Relaxed point defects in RbLaS2 (R-3m)

Each is one defect in a periodic cell, named by the atoms that it adds and removes. Nearby atoms may have rearranged, and its site needn't be the most stable one. Unless it was free, the lattice is the bulk crystal's, which may come from another functional.

One S vacancy (La12Rb12S23, charge +2), loosely relaxed in r2SCAN+rVV10:
47
Lattice="-8.5914 2.4801 -7.5977 -2.1479 -8.6805 -7.5977 -10.7393 1.2401 7.5977" pbc="T T T"
Rb -10.737 -6.196 -15.19
La -10.731 -3.501 -11.567
S -6.502 -6.24 -9.884
S -12.828 -2.518 -9.882
S -8.655 -2.508 -9.885
Rb -4.32 -4.965 -7.617
Rb -17.176 -4.935 -7.624
Rb -6.462 -1.253 -7.616
Rb -10.722 -1.237 -7.606
Rb -12.975 -4.907 -7.519
Rb -8.502 -4.907 -7.512
S -12.96 -0.041 -5.378
S -8.581 -7.442 -5.329
S -19.392 -3.755 -5.259
S -15.059 -3.725 -5.299
S -10.738 -3.705 -5.328
S -6.419 -3.703 -5.288
S -4.233 -7.468 -5.247
S -8.588 0.075 -5.249
La -10.939 1.127 -3.975
La -6.252 1.138 -3.967
La -14.984 -6.2 -3.773
La -10.714 -6.183 -3.801
La -6.442 -6.205 -3.789
La -17.201 -2.49 -3.779
La -12.913 -2.521 -3.776
La -8.595 -2.468 -3.792
La -15.083 1.241 -3.777
La -4.297 -2.478 -3.75
S -12.876 -4.961 -2.26
S -8.574 -4.945 -2.283
S -15.053 -1.248 -2.279
S -10.737 -1.177 -2.299
S -6.449 -1.167 -2.282
S -2.146 -1.235 -2.268
S -17.181 2.493 -2.262
S -12.833 2.454 -2.299
Rb -10.717 -3.722 -0.023
Rb -6.467 -3.73 -0.016
Rb -12.876 0.009 -0.037
Rb -4.286 0.016 -0.007
Rb -8.591 -0.1 0.08
S -12.889 -2.407 2.223
S -14.974 1.209 2.223
S -8.612 -2.494 2.301
S -10.722 1.253 2.267
La -10.72 -1.192 3.824

One Rb vacancy (La12Rb11S24, charge -1), loosely relaxed in r2SCAN+rVV10:
47
Lattice="-8.5914 2.4801 -7.5977 -2.1479 -8.6805 -7.5977 -10.7393 1.2401 7.5977" pbc="T T T"
La -10.725 -3.736 -11.41
S -10.746 -6.206 -9.859
S -6.422 -6.215 -9.863
S -12.871 -2.464 -9.868
S -8.588 -2.459 -9.867
Rb -17.299 -4.965 -7.6
Rb -8.579 -4.954 -7.609
Rb -12.891 -4.943 -7.602
Rb -10.669 -1.136 -7.606
S -12.872 0.009 -5.352
S -8.57 -7.429 -5.349
S -4.312 -7.423 -5.258
S -19.306 -3.706 -5.273
S -15.047 -3.719 -5.336
S -10.719 -3.712 -5.345
S -6.446 -3.723 -5.335
S -8.584 -0.025 -5.257
La -15.02 -6.215 -3.796
La -10.738 -6.206 -3.796
La -6.441 -6.203 -3.782
La -17.188 -2.49 -3.782
La -12.875 -2.475 -3.827
La -8.59 -2.479 -3.781
La -4.282 -2.477 -3.826
La -15.025 1.249 -3.827
La -10.73 1.246 -3.813
La -6.448 1.259 -3.813
S -12.883 -4.932 -2.353
S -17.157 2.463 -2.351
S -8.596 -4.966 -2.257
S -2.164 -1.252 -2.339
S -15.025 -1.235 -2.277
S -10.747 -1.247 -2.262
S -6.417 -1.237 -2.273
S -12.895 2.474 -2.262
Rb -14.977 -3.81 -0.005
Rb -10.798 -3.824 -0.003
Rb -6.437 -3.718 -0.006
Rb -12.889 -0.003 -0.002
Rb -8.575 -0.016 -0.005
Rb -4.168 0.004 -0.007
Rb -17.23 0.091 -0.005
S -12.877 -2.498 2.256
S -8.596 -2.497 2.264
S -10.723 1.247 2.251
S -15.045 1.252 2.258
La -10.743 -1.222 3.802

One La vacancy (La11Rb12S24, charge -3), relaxed in r2SCAN+rVV10:
47
Lattice="-8.5914 2.4801 -7.5977 -2.1479 -8.6805 -7.5977 -10.7393 1.2401 7.5977" pbc="T T T"
La -10.739 -3.721 -11.402
S -10.738 -6.205 -9.856
S -6.481 -6.195 -9.892
S -12.837 -2.481 -9.872
S -8.603 -2.522 -9.889
Rb -17.243 -4.937 -7.692
Rb -4.398 -4.951 -7.583
Rb -6.48 -1.34 -7.584
Rb -14.913 -1.176 -7.568
Rb -10.699 -1.147 -7.619
Rb -12.821 -4.992 -7.51
Rb -8.671 -5.012 -7.501
S -8.359 -7.561 -5.429
S -15.053 -3.714 -5.379
S -10.72 -3.467 -5.431
S -4.26 -7.453 -5.31
S -19.328 -3.725 -5.347
S -6.451 -3.727 -5.312
S -12.864 0.013 -5.274
S -8.577 0.031 -5.314
La -14.936 -6.192 -3.832
La -6.54 -6.213 -3.771
La -12.839 -2.562 -3.806
La -8.647 -2.56 -3.77
La -17.181 -2.48 -3.813
La -4.296 -2.484 -3.804
La -10.738 1.231 -3.793
La -6.441 1.23 -3.804
La -15.083 1.313 -3.802
S -15.055 -1.26 -2.331
S -6.414 -1.206 -2.272
S -2.138 -1.242 -2.297
S -13.114 -4.847 -2.174
S -10.737 -1.226 -2.225
S -17.197 2.22 -2.174
S -12.868 2.466 -2.23
S -8.357 -4.827 -2.141
Rb -12.805 -7.399 -0.104
Rb -10.745 -3.794 -0.094
Rb -13.005 -0.072 -0.039
Rb -4.189 -0.018 -0.024
Rb -8.582 0.063 0.085
S -10.972 1.098 2.135
S -8.591 -2.504 2.215
S -12.913 -2.521 2.265
S -15.079 1.233 2.265
La -10.677 -1.171 3.765

One interstitial S atom (La12Rb12S25, charge -2), relaxed in r2SCAN+rVV10:
49
Lattice="-8.5914 2.4801 -7.5977 -2.1479 -8.6805 -7.5977 -10.7393 1.2401 7.5977" pbc="T T T"
La -10.743 -3.776 -11.271
S -10.863 -6.27 -9.751
S -6.44 -6.198 -9.839
S -8.586 -2.48 -9.84
S -12.883 -2.446 -9.836
Rb -8.616 -4.974 -7.563
Rb -4.306 -5.016 -7.611
Rb -17.209 -4.931 -7.579
Rb -12.914 -4.914 -7.57
Rb -14.992 -1.215 -7.587
Rb -10.731 -1.248 -7.569
Rb -6.498 -1.224 -7.61
Rb -21.426 -4.931 -7.534
S -6.42 -3.707 -5.363
S -4.31 -7.486 -5.289
S -8.532 -7.419 -5.299
S -19.344 -3.73 -5.26
S -15.053 -3.728 -5.337
S -10.69 -3.677 -5.294
S -12.915 -0.015 -5.296
S -8.64 0.011 -5.291
La -15.029 -6.313 -3.875
La -4.181 -2.414 -3.887
La -6.395 -6.156 -3.801
La -17.228 -2.508 -3.799
La -12.895 -2.537 -3.829
La -8.523 -2.456 -3.799
La -10.755 1.23 -3.805
La -15.088 1.265 -3.828
La -10.668 -6.162 -3.685
La -6.496 1.261 -3.67
S -12.886 -4.951 -2.257
S -15.085 -1.267 -2.344
S -10.709 -1.302 -2.313
S -17.176 2.472 -2.255
S -12.924 2.536 -2.313
S -8.476 -4.892 -2.221
S -6.406 -1.255 -2.234
S -2.122 -1.224 -1.988
Rb -12.911 -0.016 -0.468
Rb -10.727 -3.758 0.021
Rb -8.562 -0.045 0.026
Rb -4.297 0.013 0.031
S -12.904 -2.939 2.234
S -15.442 1.457 2.233
S -10.314 1.483 2.236
S -8.606 -2.491 2.263
S -12.866 0.015 2.389
La -10.837 -1.179 3.723

One interstitial Rb atom (La12Rb13S24, charge +1), relaxed in r2SCAN+rVV10:
49
Lattice="-8.5914 2.4801 -7.5977 -2.1479 -8.6805 -7.5977 -10.7393 1.2401 7.5977" pbc="T T T"
La -10.743 -3.754 -11.366
S -6.464 -6.212 -9.899
S -8.61 -2.495 -9.901
S -10.768 -6.22 -9.836
S -12.884 -2.489 -9.826
Rb -4.309 -5.518 -7.674
Rb -6.943 -0.971 -7.676
Rb -17.189 -4.959 -7.593
Rb -8.581 -4.955 -7.6
Rb -21.451 -4.945 -7.577
Rb -12.851 -4.905 -7.574
Rb -15.07 -1.262 -7.559
Rb -10.784 -1.25 -7.561
S -4.302 -7.493 -5.256
S -8.564 -7.408 -5.33
S -19.363 -3.745 -5.323
S -15.037 -3.746 -5.332
S -10.698 -3.712 -5.327
S -6.436 -3.719 -5.275
S -12.892 -0.005 -5.33
S -8.641 0.02 -5.256
La -17.212 -2.498 -3.851
La -15.022 -6.196 -3.812
La -10.691 -6.176 -3.785
La -6.448 -6.202 -3.766
La -12.869 -2.496 -3.838
La -8.589 -2.485 -3.767
La -10.768 1.221 -3.779
La -6.472 1.243 -3.766
La -15.035 1.267 -3.842
La -4.287 -2.471 -3.597
S -15.049 -1.246 -2.45
S -12.863 -4.963 -2.293
S -10.732 -1.279 -2.274
S -17.172 2.498 -2.294
S -12.912 2.501 -2.272
S -8.574 -4.95 -2.246
S -6.451 -1.237 -2.223
S -2.108 -1.218 -2.216
Rb -12.376 0.289 -0.073
Rb -10.742 -3.728 0.008
Rb -8.525 0.001 0.025
Rb -4.326 -0.034 0.038
Rb -15.02 -1.224 0.523
S -12.883 -2.497 2.325
S -8.614 -2.468 2.268
S -15.042 1.258 2.324
S -10.677 1.276 2.333
La -10.732 -1.231 3.784

One interstitial La atom (La13Rb12S24, charge +3), loosely relaxed in r2SCAN+rVV10:
49
Lattice="-8.5914 2.4801 -7.5977 -2.1479 -8.6805 -7.5977 -10.7393 1.2401 7.5977" pbc="T T T"
La -10.764 -3.791 -11.392
S -6.486 -6.29 -9.96
S -8.684 -2.475 -9.957
S -10.767 -6.218 -9.874
S -12.884 -2.519 -9.833
Rb -4.342 -5.629 -7.765
Rb -7.042 -0.944 -7.764
Rb -8.61 -4.971 -7.631
Rb -21.423 -4.929 -7.577
Rb -17.173 -4.914 -7.616
Rb -12.852 -4.885 -7.561
Rb -15.099 -1.278 -7.527
Rb -10.809 -1.254 -7.531
S -6.293 -3.637 -5.437
S -4.305 -7.494 -5.281
S -8.551 -7.432 -5.315
S -19.34 -3.728 -5.313
S -15.046 -3.701 -5.26
S -10.711 -3.689 -5.314
S -12.952 -0.04 -5.257
S -8.645 0.019 -5.284
La -14.979 -6.183 -3.836
La -10.674 -6.163 -3.804
La -6.438 -6.227 -3.792
La -17.248 -2.521 -3.793
La -12.844 -2.515 -3.786
La -8.605 -2.46 -3.796
La -10.774 1.22 -3.81
La -6.521 1.248 -3.798
La -15.039 1.295 -3.787
La -4.27 -2.465 -3.35
S -12.856 -4.991 -2.311
S -8.527 -4.922 -2.315
S -10.691 -1.282 -2.295
S -17.194 2.519 -2.314
S -12.895 2.54 -2.292
S -6.474 -1.22 -2.234
S -2.07 -1.194 -2.208
S -15.052 -1.249 -2.043
Rb -12.29 0.342 -0.154
Rb -10.693 -3.737 -0.015
Rb -8.507 -0.01 0.036
Rb -4.343 -0.055 0.068
La -15.015 -1.23 0.737
S -13.009 -2.412 2.168
S -15.032 1.1 2.166
S -8.58 -2.499 2.341
S -10.671 1.278 2.315
La -10.7 -1.202 3.763

Rb in place of one La atom (La11Rb13S24, charge -2), relaxed in r2SCAN+rVV10:
48
Lattice="-8.5914 2.4801 -7.5977 -2.1479 -8.6805 -7.5977 -10.7393 1.2401 7.5977" pbc="T T T"
La -10.733 -3.725 -11.4
S -10.737 -6.204 -9.853
S -6.479 -6.189 -9.888
S -12.837 -2.475 -9.872
S -8.598 -2.517 -9.888
Rb -17.211 -4.957 -7.649
Rb -12.854 -4.967 -7.553
Rb -4.397 -4.944 -7.573
Rb -6.476 -1.339 -7.573
Rb -14.919 -1.176 -7.564
Rb -10.701 -1.144 -7.628
Rb -8.63 -4.984 -7.547
S -8.345 -7.561 -5.435
S -19.328 -3.721 -5.352
S -15.045 -3.712 -5.366
S -10.72 -3.45 -5.434
S -4.256 -7.453 -5.311
S -6.448 -3.728 -5.301
S -12.862 0.013 -5.285
S -8.579 0.035 -5.31
La -15.005 -6.192 -3.83
Rb -10.736 -6.201 -3.803
La -6.474 -6.214 -3.771
La -17.184 -2.481 -3.819
La -12.863 -2.517 -3.801
La -8.614 -2.507 -3.773
La -4.292 -2.479 -3.803
La -10.739 1.236 -3.784
La -6.44 1.242 -3.803
La -15.052 1.276 -3.803
S -15.058 -1.256 -2.321
S -6.413 -1.204 -2.273
S -2.138 -1.237 -2.3
S -13.13 -4.842 -2.171
S -10.736 -1.229 -2.235
S -17.198 2.207 -2.172
S -12.873 2.469 -2.234
S -8.35 -4.825 -2.145
Rb -12.843 -7.42 -0.057
Rb -10.749 -3.751 -0.052
Rb -12.999 -0.068 -0.04
Rb -8.579 0.026 0.045
Rb -4.19 -0.019 -0.031
S -10.977 1.103 2.141
S -8.589 -2.494 2.231
S -12.915 -2.519 2.264
S -15.08 1.234 2.263
La -10.715 -1.219 3.767

La in place of one Rb atom (La13Rb11S24, charge +2), loosely relaxed in r2SCAN+rVV10:
48
Lattice="-8.5914 2.4801 -7.5977 -2.1479 -8.6805 -7.5977 -10.7393 1.2401 7.5977" pbc="T T T"
La -10.743 -3.71 -11.466
S -10.738 -6.204 -9.976
S -6.512 -6.167 -9.922
S -8.598 -2.555 -9.93
S -12.895 -2.536 -9.938
Rb -17.041 -4.962 -7.593
Rb -12.866 -4.996 -7.6
Rb -8.637 -4.985 -7.617
Rb -4.348 -4.871 -7.596
Rb -10.814 -1.368 -7.598
Rb -6.393 -1.331 -7.6
S -4.126 -7.551 -5.63
S -19.496 -3.813 -5.624
S -8.597 0.195 -5.623
S -8.642 -7.456 -5.254
S -10.781 -3.76 -5.257
S -14.983 -3.738 -5.257
S -6.428 -3.708 -5.306
S -12.946 -0.031 -5.281
La -10.743 1.236 -3.866
La -6.427 1.234 -3.87
La -6.457 -6.195 -3.843
La -17.169 -2.476 -3.838
La -12.877 -2.459 -3.761
La -8.602 -2.498 -3.844
La -4.316 -2.497 -3.765
La -15.018 1.235 -3.761
La -15.048 -6.194 -3.728
La -10.746 -6.204 -3.726
S -8.536 -4.933 -2.325
S -15.056 -1.254 -2.299
S -10.696 -1.208 -2.341
S -6.495 -1.224 -2.345
S -12.841 2.5 -2.344
S -12.886 -5.149 -1.974
S -1.992 -1.15 -1.975
S -17.339 2.575 -1.975
Rb -6.446 -3.72 -0.003
Rb -10.669 -3.596 -0.001
Rb -12.844 0.023 0.012
Rb -8.612 0.034 0
Rb -4.444 0 -0.004
S -12.878 -2.403 2.329
S -8.585 -2.43 2.342
S -14.965 1.2 2.326
S -10.745 1.241 2.371
La -10.736 -1.247 3.87
La -10.737 1.238 7.584
